Relaxed structures from a DFT study of B at the Σ5 (001) twist grain boundary in bcc Mo

They can include metastable forms and reference structures, such as a clean host or a free molecule. Learned potentials proposed many of the starting structures, and made any amorphous part.

A periodic cell (BMo164), relaxed in r2SCAN with the first 32 atoms held:
165
Lattice="9.9636 0 0 0 9.9636 0 -1.9842 1.9842 26.1971" pbc="T T T"
Mo 8.542 0.077 0
Mo 5.398 1.915 0
Mo 3.56 5.059 0
Mo 0.416 6.897 0
Mo 2.547 2.244 0.391
Mo 6.412 4.729 0.389
Mo 7.529 7.226 0.391
Mo 1.431 9.711 0.389
Mo 3.637 0.346 1.726
Mo 0.344 1.646 1.73
Mo 8.619 5.328 1.726
Mo 5.326 6.629 1.73
Mo 7.367 2.426 1.924
Mo 4.48 3.487 1.946
Mo 1.596 4.55 1.923
Mo 2.384 7.408 1.924
Mo 9.462 8.469 1.946
Mo 6.578 9.532 1.923
Mo 4.986 2.981 24.251
Mo 1.066 5.079 24.274
Mo 3.925 5.868 24.273
Mo 0.004 7.963 24.251
Mo 6.049 10.062 24.274
Mo -1.057 10.85 24.273
Mo 1.845 2.138 24.471
Mo -1.837 3.827 24.467
Mo 6.827 7.12 24.471
Mo 3.145 8.81 24.467
Mo 6.228 4.914 25.808
Mo -1.239 6.03 25.807
Mo 1.246 9.896 25.808
Mo 3.743 11.012 25.807
Mo 8.488 0.496 3.414
Mo 5.457 1.497 3.407
Mo 2.485 2.454 3.394
Mo 9.464 3.487 3.404
Mo 6.48 4.521 3.392
Mo 3.507 5.477 3.413
Mo 0.475 6.479 3.408
Mo 7.467 7.434 3.396
Mo 4.483 8.468 3.401
Mo 1.497 9.504 3.389
Mo 3.488 0.488 4.935
Mo 0.494 1.506 4.936
Mo 8.47 5.471 4.94
Mo 5.476 6.486 4.935
Mo 7.469 2.489 4.979
Mo 4.485 3.486 4.993
Mo 1.498 4.483 4.985
Mo 2.486 7.472 4.975
Mo 9.465 8.468 4.993
Mo 6.482 9.464 4.985
Mo 5.476 1.495 6.538
Mo 2.49 2.494 6.536
Mo -0.496 3.489 6.537
Mo 6.473 4.485 6.532
Mo 3.491 5.472 6.545
Mo 0.495 6.477 6.538
Mo 7.473 7.472 6.542
Mo 4.487 8.467 6.526
Mo 1.49 9.471 6.522
Mo 8.471 10.458 6.55
Mo 0.494 1.5 8.079
Mo 7.479 2.491 8.103
Mo 4.487 3.473 8.144
Mo 1.493 4.496 8.142
Mo 8.461 5.479 8.096
Mo 5.48 6.473 8.08
Mo 2.495 7.47 8.085
Mo -0.498 8.459 8.14
Mo 6.478 9.474 8.137
Mo 3.481 10.465 8.078
Mo 4.517 8.467 9.635
Mo 1.464 9.468 9.628
Mo 5.483 1.494 9.661
Mo 2.492 2.535 9.679
Mo -0.481 3.488 9.67
Mo 6.462 4.482 9.664
Mo 3.488 5.435 9.683
Mo 0.496 6.479 9.662
Mo 7.489 7.513 9.7
Mo 8.454 10.42 9.703
Mo 0.499 1.511 11.127
Mo 5.484 6.459 11.127
Mo 2.626 7.551 11.125
Mo 3.354 10.38 11.127
Mo 7.572 2.565 11.169
Mo 8.371 5.404 11.171
Mo 4.647 3.306 11.376
Mo 1.333 4.665 11.378
Mo -0.306 8.319 11.367
Mo 6.287 9.615 11.371
Mo 2.419 2.755 12.692
Mo 3.562 5.213 12.695
Mo 7.479 7.717 12.671
Mo 8.468 10.218 12.671
B 2.99 8.968 12.818
Mo -0.424 3.043 13.095
Mo 6.408 4.926 13.097
Mo 4.827 7.872 13.299
Mo 1.154 10.064 13.307
Mo 6.704 2.06 13.484
Mo -0.717 5.91 13.485
Mo 1.823 7.091 13.489
Mo 4.162 10.843 13.49
Mo 4.837 3.121 14.837
Mo 1.151 4.845 14.831
Mo -0.128 8.104 14.844
Mo 6.113 9.827 14.839
Mo 7.976 3.985 15.037
Mo 6.958 6.87 15.037
Mo -0.973 11.06 15.038
Mo 1.937 1.92 15.056
Mo 4.05 6.048 15.056
Mo 2.994 8.966 15.086
Mo 6.942 1.988 16.508
Mo -0.007 3.009 16.517
Mo 2.993 3.983 16.524
Mo 5.993 4.959 16.521
Mo -0.956 5.979 16.512
Mo 1.959 6.971 16.513
Mo 4.996 7.975 16.549
Mo 7.974 8.965 16.513
Mo 4.027 10.96 16.517
Mo 0.99 9.956 16.553
Mo 1.996 1.986 18.111
Mo 4.976 2.987 18.056
Mo 7.975 3.982 18.107
Mo 1.009 4.981 18.059
Mo 3.991 5.977 18.103
Mo 6.98 6.965 18.104
Mo -0.008 7.972 18.058
Mo 2.993 8.963 18.119
Mo 5.993 9.959 18.061
Mo -0.993 10.962 18.097
Mo 6.974 1.99 19.652
Mo 0.002 2.988 19.657
Mo 2.993 3.979 19.658
Mo 5.987 4.975 19.663
Mo -0.991 5.976 19.66
Mo 1.994 6.974 19.651
Mo 4.986 7.969 19.67
Mo 7.975 8.96 19.653
Mo 1.003 9.957 19.675
Mo 3.99 10.955 19.66
Mo 4.987 2.986 21.204
Mo 0.999 4.982 21.211
Mo 3.988 5.969 21.219
Mo 0.003 7.967 21.204
Mo 5.984 9.964 21.211
Mo -0.993 10.953 21.217
Mo 1.988 1.99 21.259
Mo 7.986 3.978 21.259
Mo 6.969 6.97 21.257
Mo 3.004 8.959 21.265
Mo 6.977 2.008 22.786
Mo 0.005 2.984 22.793
Mo 2.996 3.958 22.791
Mo 6.021 4.98 22.805
Mo -1.03 5.966 22.804
Mo 1.994 6.989 22.785
Mo 4.986 7.965 22.798
Mo 7.979 8.939 22.789
Mo 1.04 9.963 22.808
Mo 3.953 10.95 22.802

A periodic cell (BMo164), relaxed in r2SCAN with the first 32 atoms held:
165
Lattice="9.9636 0 0 0 9.9636 0 -1.9842 1.9842 26.1971" pbc="T T T"
Mo 8.542 0.077 0
Mo 5.398 1.915 0
Mo 3.56 5.059 0
Mo 0.416 6.897 0
Mo 2.547 2.244 0.391
Mo 6.412 4.729 0.389
Mo 7.529 7.226 0.391
Mo 1.431 9.711 0.389
Mo 3.637 0.346 1.726
Mo 0.344 1.646 1.73
Mo 8.619 5.328 1.726
Mo 5.326 6.629 1.73
Mo 7.367 2.426 1.924
Mo 4.48 3.487 1.946
Mo 1.596 4.55 1.923
Mo 2.384 7.408 1.924
Mo 9.462 8.469 1.946
Mo 6.578 9.532 1.923
Mo 4.986 2.981 24.251
Mo 1.066 5.079 24.274
Mo 3.925 5.868 24.273
Mo 0.004 7.963 24.251
Mo 6.049 10.062 24.274
Mo -1.057 10.85 24.273
Mo 1.845 2.138 24.471
Mo -1.837 3.827 24.467
Mo 6.827 7.12 24.471
Mo 3.145 8.81 24.467
Mo 6.228 4.914 25.808
Mo -1.239 6.03 25.807
Mo 1.246 9.896 25.808
Mo 3.743 11.012 25.807
Mo 8.488 0.494 3.413
Mo 5.455 1.495 3.401
Mo 2.482 2.451 3.394
Mo 9.463 3.486 3.404
Mo 6.478 4.521 3.39
Mo 3.504 5.477 3.412
Mo 0.474 6.478 3.411
Mo 7.465 7.432 3.394
Mo 4.481 8.466 3.402
Mo 1.496 9.502 3.391
Mo 3.485 0.486 4.937
Mo 0.493 1.503 4.939
Mo 8.467 5.468 4.942
Mo 5.475 6.484 4.938
Mo 7.469 2.488 4.978
Mo 4.481 3.485 4.987
Mo 1.495 4.483 4.99
Mo 2.486 7.47 4.982
Mo 9.467 8.465 4.998
Mo 6.481 9.46 4.979
Mo 5.474 1.491 6.515
Mo 2.486 2.487 6.539
Mo -0.496 3.484 6.54
Mo 6.472 4.485 6.531
Mo 3.483 5.477 6.545
Mo 7.474 7.466 6.538
Mo 4.484 8.464 6.535
Mo 1.489 9.465 6.536
Mo 8.472 10.456 6.548
Mo 0.493 6.474 6.552
Mo 0.495 1.492 8.095
Mo 7.48 2.491 8.095
Mo 4.471 3.49 8.118
Mo 1.483 4.493 8.147
Mo 8.463 5.476 8.102
Mo 5.476 6.473 8.092
Mo 2.491 7.47 8.109
Mo -0.49 8.451 8.149
Mo 6.487 9.453 8.118
Mo 3.474 10.454 8.088
Mo 5.476 1.49 9.559
Mo 2.489 2.526 9.681
Mo -0.488 3.473 9.687
Mo 6.448 4.479 9.669
Mo 3.475 5.459 9.688
Mo 0.497 6.473 9.693
Mo 7.481 7.483 9.684
Mo 4.51 8.464 9.676
Mo 1.482 9.471 9.683
Mo 8.467 10.417 9.687
Mo 0.497 1.491 11.168
Mo 7.491 2.491 11.177
Mo 8.361 5.389 11.178
Mo 5.479 6.471 11.165
Mo 2.595 7.552 11.175
Mo 3.463 10.449 11.18
Mo 4.566 3.409 11.325
Mo 6.39 9.534 11.333
Mo 1.355 4.631 11.367
Mo -0.36 8.311 11.364
B 5.478 1.49 11.806
Mo 2.389 2.741 12.725
Mo 3.508 5.285 12.75
Mo 7.453 7.654 12.746
Mo 8.57 10.2 12.729
Mo -0.48 3.096 13.044
Mo 1.473 9.85 13.048
Mo 6.426 4.876 13.09
Mo 4.539 8.061 13.091
Mo -0.72 5.894 13.512
Mo 1.722 7.05 13.509
Mo 6.736 2.019 13.585
Mo 4.228 10.92 13.587
Mo 1.181 4.792 14.816
Mo -0.179 8.146 14.822
Mo 4.807 3.202 14.856
Mo 6.158 9.734 14.851
Mo 1.916 1.89 15.033
Mo 4.06 6.098 15.036
Mo 6.903 6.84 15.035
Mo -0.916 11.05 15.035
Mo 7.971 3.982 15.068
Mo 2.994 8.958 15.067
Mo 6.932 1.975 16.512
Mo -0.004 3.003 16.527
Mo 2.987 3.984 16.544
Mo 5.982 4.956 16.547
Mo -0.95 5.974 16.501
Mo 1.949 6.965 16.498
Mo 4.983 7.983 16.543
Mo 7.978 8.956 16.544
Mo 1.006 9.938 16.532
Mo 4.032 10.964 16.516
Mo -0.005 7.967 18.049
Mo 1.994 1.982 18.108
Mo 4.975 2.987 18.054
Mo 7.975 3.976 18.116
Mo 1.005 4.974 18.052
Mo 3.986 5.979 18.101
Mo 6.98 6.958 18.109
Mo 2.991 8.961 18.116
Mo 5.989 9.954 18.058
Mo -0.991 10.955 18.101
Mo 6.975 1.988 19.649
Mo 1.99 6.972 19.647
Mo 0.003 2.984 19.661
Mo 2.992 3.978 19.66
Mo 5.985 4.972 19.672
Mo -0.991 5.969 19.655
Mo 4.985 7.967 19.667
Mo 7.974 8.956 19.661
Mo 1.002 9.954 19.666
Mo 3.988 10.953 19.658
Mo 4.985 2.983 21.202
Mo 0.999 4.98 21.208
Mo 3.987 5.968 21.218
Mo 0.005 7.964 21.201
Mo 5.982 9.962 21.21
Mo -0.993 10.949 21.218
Mo 1.987 1.987 21.258
Mo 7.986 3.975 21.261
Mo 6.969 6.968 21.259
Mo 3.003 8.957 21.261
Mo 6.976 2.007 22.784
Mo 0.005 2.982 22.793
Mo 2.996 3.957 22.791
Mo 6.021 4.98 22.806
Mo -1.03 5.965 22.802
Mo 1.994 6.989 22.784
Mo 4.986 7.964 22.796
Mo 7.977 8.938 22.79
Mo 1.038 9.962 22.804
Mo 3.952 10.948 22.802

A periodic cell (BMo164), relaxed in r2SCAN with the first 32 atoms held:
165
Lattice="9.9636 0 0 0 9.9636 0 -1.9842 1.9842 26.1971" pbc="T T T"
Mo 8.542 0.077 0
Mo 5.398 1.915 0
Mo 3.56 5.059 0
Mo 0.416 6.897 0
Mo 2.547 2.244 0.391
Mo 6.412 4.729 0.389
Mo 7.529 7.226 0.391
Mo 1.431 9.711 0.389
Mo 3.637 0.346 1.726
Mo 0.344 1.646 1.73
Mo 8.619 5.328 1.726
Mo 5.326 6.629 1.73
Mo 7.367 2.426 1.924
Mo 4.48 3.487 1.946
Mo 1.596 4.55 1.923
Mo 2.384 7.408 1.924
Mo 9.462 8.469 1.946
Mo 6.578 9.532 1.923
Mo 4.986 2.981 24.251
Mo 1.066 5.079 24.274
Mo 3.925 5.868 24.273
Mo 0.004 7.963 24.251
Mo 6.049 10.062 24.274
Mo -1.057 10.85 24.273
Mo 1.845 2.138 24.471
Mo -1.837 3.827 24.467
Mo 6.827 7.12 24.471
Mo 3.145 8.81 24.467
Mo 6.228 4.914 25.808
Mo -1.239 6.03 25.807
Mo 1.246 9.896 25.808
Mo 3.743 11.012 25.807
Mo 8.489 0.483 3.413
Mo 5.459 1.484 3.407
Mo 2.486 2.439 3.394
Mo 9.463 3.473 3.403
Mo 6.481 4.507 3.394
Mo 3.509 5.463 3.408
Mo 0.475 6.465 3.404
Mo 7.466 7.42 3.39
Mo 4.484 8.457 3.402
Mo 1.5 9.492 3.383
Mo 3.492 0.464 4.938
Mo 0.497 1.481 4.934
Mo 8.474 5.442 4.938
Mo 5.481 6.46 4.933
Mo 7.472 2.461 4.982
Mo 4.489 3.458 4.993
Mo 1.502 4.453 4.98
Mo 2.491 7.444 4.966
Mo 9.466 8.441 4.987
Mo 6.484 9.438 4.984
Mo 5.484 1.459 6.543
Mo 2.495 2.449 6.543
Mo -0.491 3.448 6.537
Mo 6.481 4.447 6.537
Mo 3.498 5.431 6.534
Mo 0.499 6.434 6.53
Mo 7.475 7.435 6.535
Mo 4.494 8.433 6.529
Mo 1.496 9.433 6.499
Mo 8.474 10.422 6.547
Mo 0.497 1.447 8.085
Mo 7.484 2.443 8.106
Mo 4.495 3.423 8.147
Mo 1.499 4.43 8.129
Mo 8.47 5.428 8.093
Mo 5.494 6.424 8.077
Mo 2.507 7.41 8.055
Mo -0.505 8.404 8.121
Mo 6.484 9.433 8.145
Mo 3.502 10.421 8.094
Mo 1.492 9.381 9.534
Mo 0.493 6.402 9.644
Mo 5.487 1.452 9.68
Mo 2.505 2.443 9.711
Mo -0.464 3.418 9.681
Mo 6.479 4.43 9.676
Mo 3.509 5.348 9.655
Mo 7.477 7.454 9.688
Mo 4.525 8.408 9.653
Mo 8.468 10.362 9.7
Mo 2.624 7.357 11.035
Mo 5.489 6.404 11.134
Mo 0.529 1.351 11.168
Mo 7.596 2.5 11.166
Mo 8.384 5.368 11.177
Mo 3.381 10.292 11.224
Mo 1.349 4.57 11.345
Mo -0.354 8.294 11.342
Mo 4.632 3.296 11.378
Mo 6.28 9.586 11.372
B 1.617 9.148 11.791
Mo 2.421 2.734 12.709
Mo 3.529 5.227 12.723
Mo 7.389 7.697 12.7
Mo 8.432 10.21 12.737
Mo -0.421 3.061 13.084
Mo 6.446 4.893 13.063
Mo 4.696 7.951 13.194
Mo 1.767 7.336 13.408
Mo 6.714 2.085 13.495
Mo -0.696 5.98 13.46
Mo 4.194 10.946 13.527
Mo 1.066 10.189 13.563
Mo 4.838 3.204 14.834
Mo 1.176 4.949 14.797
Mo 6.101 9.862 14.841
Mo -0.147 8.155 14.896
Mo 7.991 4.055 15.038
Mo 4.033 6.159 15
Mo 6.914 6.918 15.036
Mo 2.995 9.058 15.033
Mo -1.007 1.169 15.089
Mo 1.963 2.066 15.132
Mo 6.928 2.045 16.512
Mo -0.018 3.079 16.542
Mo 2.986 4.064 16.523
Mo 5.983 5.014 16.517
Mo -0.959 6.03 16.512
Mo 1.952 7.043 16.492
Mo 4.975 8.039 16.536
Mo 7.963 9.015 16.53
Mo 4.021 11.02 16.534
Mo 0.983 10.018 16.603
Mo 1.991 2.041 18.136
Mo 4.971 3.043 18.057
Mo 7.968 4.031 18.111
Mo 1.004 5.038 18.058
Mo 3.984 6.033 18.09
Mo 6.971 7.009 18.103
Mo -0.014 8.018 18.071
Mo 2.986 9.015 18.112
Mo 5.983 10.004 18.066
Mo -1.003 11.009 18.12
Mo 1.991 7.014 19.649
Mo 6.967 2.029 19.656
Mo -0.002 3.028 19.667
Mo 2.992 4.02 19.659
Mo 5.983 5.015 19.664
Mo -0.995 6.013 19.663
Mo 4.981 8.005 19.668
Mo 7.969 8.995 19.658
Mo 1 9.994 19.691
Mo 3.984 10.993 19.665
Mo 4.985 3.016 21.204
Mo 0.998 5.01 21.212
Mo 3.986 5.997 21.216
Mo 0 7.992 21.209
Mo 5.979 9.991 21.215
Mo -0.998 10.979 21.226
Mo 1.985 2.017 21.268
Mo 7.982 4.006 21.262
Mo 6.965 6.994 21.256
Mo 3.003 8.983 21.264
Mo 6.975 2.021 22.79
Mo 0.003 2.998 22.798
Mo 2.996 3.971 22.791
Mo 6.019 4.994 22.805
Mo -1.033 5.981 22.805
Mo 1.994 7.001 22.787
Mo 4.985 7.978 22.797
Mo 7.977 8.951 22.791
Mo 1.038 9.977 22.812
Mo 3.952 10.962 22.803

A periodic cell (BMo164), relaxed in r2SCAN with the first 32 atoms held:
165
Lattice="9.9636 0 0 0 9.9636 0 -1.9842 1.9842 26.1971" pbc="T T T"
Mo 8.542 0.077 0
Mo 5.398 1.915 0
Mo 3.56 5.059 0
Mo 0.416 6.897 0
Mo 2.547 2.244 0.391
Mo 6.412 4.729 0.389
Mo 7.529 7.226 0.391
Mo 1.431 9.711 0.389
Mo 3.637 0.346 1.726
Mo 0.344 1.646 1.73
Mo 8.619 5.328 1.726
Mo 5.326 6.629 1.73
Mo 7.367 2.426 1.924
Mo 4.48 3.487 1.946
Mo 1.596 4.55 1.923
Mo 2.384 7.408 1.924
Mo 9.462 8.469 1.946
Mo 6.578 9.532 1.923
Mo 4.986 2.981 24.251
Mo 1.066 5.079 24.274
Mo 3.925 5.868 24.273
Mo 0.004 7.963 24.251
Mo 6.049 10.062 24.274
Mo -1.057 10.85 24.273
Mo 1.845 2.138 24.471
Mo -1.837 3.827 24.467
Mo 6.827 7.12 24.471
Mo 3.145 8.81 24.467
Mo 6.228 4.914 25.808
Mo -1.239 6.03 25.807
Mo 1.246 9.896 25.808
Mo 3.743 11.012 25.807
Mo 8.487 0.508 3.409
Mo 5.455 1.511 3.404
Mo 2.48 2.469 3.39
Mo 9.462 3.499 3.406
Mo 6.478 4.536 3.39
Mo 3.505 5.49 3.412
Mo 0.473 6.491 3.408
Mo 7.465 7.448 3.396
Mo 4.481 8.479 3.393
Mo 1.495 9.517 3.388
Mo 3.482 0.514 4.924
Mo 0.489 1.531 4.934
Mo 8.465 5.495 4.941
Mo 5.473 6.509 4.935
Mo 7.463 2.517 4.977
Mo 4.481 3.515 4.989
Mo 1.492 4.51 4.986
Mo 2.481 7.497 4.976
Mo 9.461 8.492 4.993
Mo 6.478 9.489 4.979
Mo 8.466 0.53 6.542
Mo 5.47 1.535 6.53
Mo 2.48 2.533 6.525
Mo 9.458 3.525 6.542
Mo 6.468 4.523 6.532
Mo 3.483 5.515 6.55
Mo 0.486 6.51 6.542
Mo 7.468 7.505 6.539
Mo 4.48 8.502 6.503
Mo 1.482 9.502 6.523
Mo 3.468 10.521 8.047
Mo 0.479 1.544 8.076
Mo 7.47 2.539 8.1
Mo 4.479 3.536 8.131
Mo 1.483 4.543 8.145
Mo 8.455 5.524 8.099
Mo 5.475 6.521 8.085
Mo 2.472 7.51 8.101
Mo -0.506 8.495 8.146
Mo 6.483 9.525 8.119
Mo 4.486 8.549 9.537
Mo 5.484 1.566 9.644
Mo 2.468 2.616 9.65
Mo 1.453 9.524 9.646
Mo -0.501 3.537 9.681
Mo 6.443 4.547 9.675
Mo 3.473 5.521 9.713
Mo 0.49 6.516 9.681
Mo 7.472 7.567 9.696
Mo 8.463 10.475 9.69
Mo 3.356 10.571 11.033
Mo 0.49 1.564 11.132
Mo 7.557 2.596 11.175
Mo 8.342 5.465 11.168
Mo 5.449 6.615 11.167
Mo 2.597 7.636 11.221
Mo 4.633 3.395 11.342
Mo 6.333 9.634 11.345
Mo 1.344 4.672 11.381
Mo -0.304 8.348 11.366
B 4.36 8.784 11.794
Mo 2.449 2.737 12.716
Mo 3.56 5.23 12.708
Mo 7.511 7.72 12.735
Mo 8.553 10.234 12.701
Mo -0.462 3.073 13.066
Mo 6.403 4.906 13.089
Mo 1.286 9.981 13.201
Mo 4.215 10.597 13.409
Mo 6.68 1.988 13.461
Mo -0.73 5.884 13.496
Mo 1.79 6.984 13.523
Mo 4.918 7.743 13.56
Mo 4.808 3.016 14.801
Mo 1.145 4.761 14.829
Mo -0.117 8.066 14.845
Mo 6.13 9.773 14.891
Mo 1.952 1.809 14.999
Mo 7.958 3.913 15.037
Mo 2.99 8.872 15.033
Mo -0.931 11.009 15.037
Mo 4.021 5.9 15.13
Mo 6.991 6.796 15.089
Mo 6.943 1.935 16.508
Mo 0.001 2.951 16.51
Mo 2.998 3.901 16.524
Mo 6.001 4.887 16.546
Mo -0.944 5.921 16.516
Mo 1.963 6.909 16.53
Mo 7.984 8.912 16.531
Mo 1.008 9.891 16.54
Mo 4.032 10.885 16.496
Mo 5.001 7.911 16.598
Mo 2.002 1.929 18.098
Mo 4.979 2.927 18.054
Mo 7.98 3.93 18.111
Mo 1.013 4.923 18.06
Mo 3.997 5.92 18.127
Mo 6.989 6.916 18.128
Mo 0 7.924 18.062
Mo 2.998 8.909 18.112
Mo 5.996 9.911 18.074
Mo -0.985 10.916 18.095
Mo 6.977 1.952 19.654
Mo 0.005 2.946 19.657
Mo 2.994 3.936 19.659
Mo 5.989 4.934 19.672
Mo -0.985 5.936 19.664
Mo 1.998 6.935 19.656
Mo 4.989 7.932 19.685
Mo 7.98 8.925 19.659
Mo 1.007 9.92 19.672
Mo 3.992 10.914 19.658
Mo 4.988 2.955 21.204
Mo 1.003 4.952 21.212
Mo 3.99 5.94 21.228
Mo 0.006 7.939 21.207
Mo 5.987 9.939 21.216
Mo -0.988 10.927 21.216
Mo 1.99 1.963 21.256
Mo 7.99 3.95 21.26
Mo 6.973 6.944 21.267
Mo 3.005 8.935 21.263
Mo 6.978 1.996 22.787
Mo 0.005 2.97 22.793
Mo 2.996 3.944 22.793
Mo 6.024 4.966 22.808
Mo -1.027 5.952 22.806
Mo 1.994 6.976 22.786
Mo 4.987 7.952 22.801
Mo 7.979 8.928 22.793
Mo 1.041 9.949 22.807
Mo 3.954 10.936 22.803

A periodic cell (BMo164), relaxed in r2SCAN with the first 32 atoms held:
165
Lattice="9.9636 0 0 0 9.9636 0 -1.9842 1.9842 26.1971" pbc="T T T"
Mo 8.542 0.077 0
Mo 5.398 1.915 0
Mo 3.56 5.059 0
Mo 0.416 6.897 0
Mo 2.547 2.244 0.391
Mo 6.412 4.729 0.389
Mo 7.529 7.226 0.391
Mo 1.431 9.711 0.389
Mo 3.637 0.346 1.726
Mo 0.344 1.646 1.73
Mo 8.619 5.328 1.726
Mo 5.326 6.629 1.73
Mo 7.367 2.426 1.924
Mo 4.48 3.487 1.946
Mo 1.596 4.55 1.923
Mo 2.384 7.408 1.924
Mo 9.462 8.469 1.946
Mo 6.578 9.532 1.923
Mo 4.986 2.981 24.251
Mo 1.066 5.079 24.274
Mo 3.925 5.868 24.273
Mo 0.004 7.963 24.251
Mo 6.049 10.062 24.274
Mo -1.057 10.85 24.273
Mo 1.845 2.138 24.471
Mo -1.837 3.827 24.467
Mo 6.827 7.12 24.471
Mo 3.145 8.81 24.467
Mo 6.228 4.914 25.808
Mo -1.239 6.03 25.807
Mo 1.246 9.896 25.808
Mo 3.743 11.012 25.807
Mo 8.491 0.494 3.413
Mo 5.458 1.493 3.401
Mo 2.484 2.45 3.39
Mo 9.466 3.486 3.402
Mo 6.483 4.522 3.385
Mo 3.506 5.478 3.407
Mo 0.475 6.479 3.409
Mo 7.468 7.435 3.395
Mo 4.483 8.467 3.401
Mo 1.499 9.501 3.392
Mo 3.489 0.484 4.933
Mo 0.497 1.502 4.933
Mo 8.474 5.468 4.932
Mo 5.479 6.485 4.931
Mo 7.473 2.486 4.97
Mo 4.486 3.483 4.968
Mo 1.5 4.481 4.982
Mo 2.489 7.47 4.976
Mo 9.47 8.466 4.996
Mo 6.484 9.459 4.978
Mo 5.484 1.487 6.521
Mo 2.491 2.483 6.525
Mo -0.49 3.483 6.531
Mo 6.481 4.488 6.511
Mo 3.49 5.477 6.531
Mo 0.496 6.474 6.544
Mo 7.479 7.472 6.538
Mo 4.488 8.463 6.53
Mo 1.494 9.46 6.534
Mo 8.48 10.452 6.546
Mo 0.498 1.486 8.086
Mo 7.489 2.484 8.079
Mo 4.488 3.475 8.055
Mo 1.498 4.489 8.136
Mo 8.479 5.481 8.085
Mo 5.484 6.476 8.073
Mo 2.497 7.469 8.106
Mo 6.486 9.456 8.127
Mo 3.484 10.45 8.079
Mo -0.488 8.452 8.153
Mo 5.503 1.459 9.615
Mo 6.496 4.49 9.614
Mo 2.483 2.505 9.654
Mo -0.464 3.479 9.676
Mo 3.484 5.447 9.662
Mo 0.505 6.47 9.686
Mo 7.485 7.504 9.687
Mo 4.51 8.459 9.673
Mo 1.479 9.462 9.679
Mo 8.473 10.412 9.69
Mo 4.617 3.368 11.014
Mo 7.593 2.548 11.147
Mo 5.478 6.474 11.138
Mo 0.504 1.491 11.157
Mo 8.367 5.403 11.166
Mo 2.602 7.527 11.184
Mo 3.382 10.384 11.163
Mo 1.358 4.633 11.373
Mo -0.346 8.302 11.376
Mo 6.335 9.607 11.362
Mo 2.479 2.738 12.708
Mo 3.592 5.222 12.748
Mo 7.391 7.696 12.705
Mo 8.536 10.203 12.697
Mo -0.432 3.06 13.099
B 4.705 3.205 13.099
Mo 6.351 4.861 13.107
Mo 4.562 8.031 13.099
Mo 1.424 9.898 13.108
Mo 6.723 2.091 13.443
Mo -0.772 5.893 13.487
Mo 1.743 7.033 13.494
Mo 4.236 10.944 13.482
Mo 1.137 4.839 14.834
Mo -0.152 8.111 14.821
Mo 6.128 9.826 14.823
Mo 1.925 1.883 15.033
Mo 4.044 6.091 15.048
Mo 6.909 6.871 15.031
Mo 2.99 8.967 15.039
Mo -0.94 11.062 15.011
Mo 7.973 3.976 15.057
Mo 4.876 3.11 15.183
Mo 6.949 1.983 16.535
Mo -0.005 3.009 16.521
Mo -0.959 5.984 16.51
Mo 1.95 6.973 16.507
Mo 4.979 7.998 16.517
Mo 7.971 8.969 16.505
Mo 0.998 9.943 16.515
Mo 4.005 10.945 16.543
Mo 2.96 4.003 16.577
Mo 5.991 4.997 16.579
Mo -0.011 7.976 18.043
Mo 1.987 1.985 18.118
Mo 4.976 2.989 18.142
Mo 7.975 3.984 18.124
Mo 0.993 4.985 18.07
Mo 3.985 5.988 18.117
Mo 6.981 6.979 18.113
Mo 2.986 8.963 18.111
Mo 5.99 9.962 18.062
Mo -0.993 10.961 18.091
Mo 6.977 1.99 19.665
Mo 0 2.989 19.666
Mo 2.987 3.984 19.675
Mo 5.988 4.982 19.685
Mo -0.992 5.979 19.659
Mo 1.989 6.981 19.651
Mo 4.984 7.974 19.665
Mo 7.974 8.96 19.651
Mo 0.996 9.958 19.663
Mo 3.983 10.954 19.672
Mo 4.984 2.987 21.228
Mo 0.996 4.985 21.217
Mo 3.986 5.974 21.226
Mo 0.003 7.97 21.199
Mo 5.981 9.964 21.214
Mo -0.994 10.952 21.22
Mo 1.984 1.99 21.264
Mo 7.985 3.979 21.266
Mo 6.968 6.974 21.265
Mo 3.002 8.961 21.265
Mo 6.978 2.007 22.79
Mo 0.003 2.984 22.797
Mo 2.993 3.958 22.796
Mo 6.021 4.984 22.812
Mo -1.029 5.968 22.802
Mo 1.993 6.992 22.785
Mo 4.985 7.966 22.797
Mo 7.978 8.939 22.788
Mo 1.036 9.964 22.805
Mo 3.949 10.947 22.807
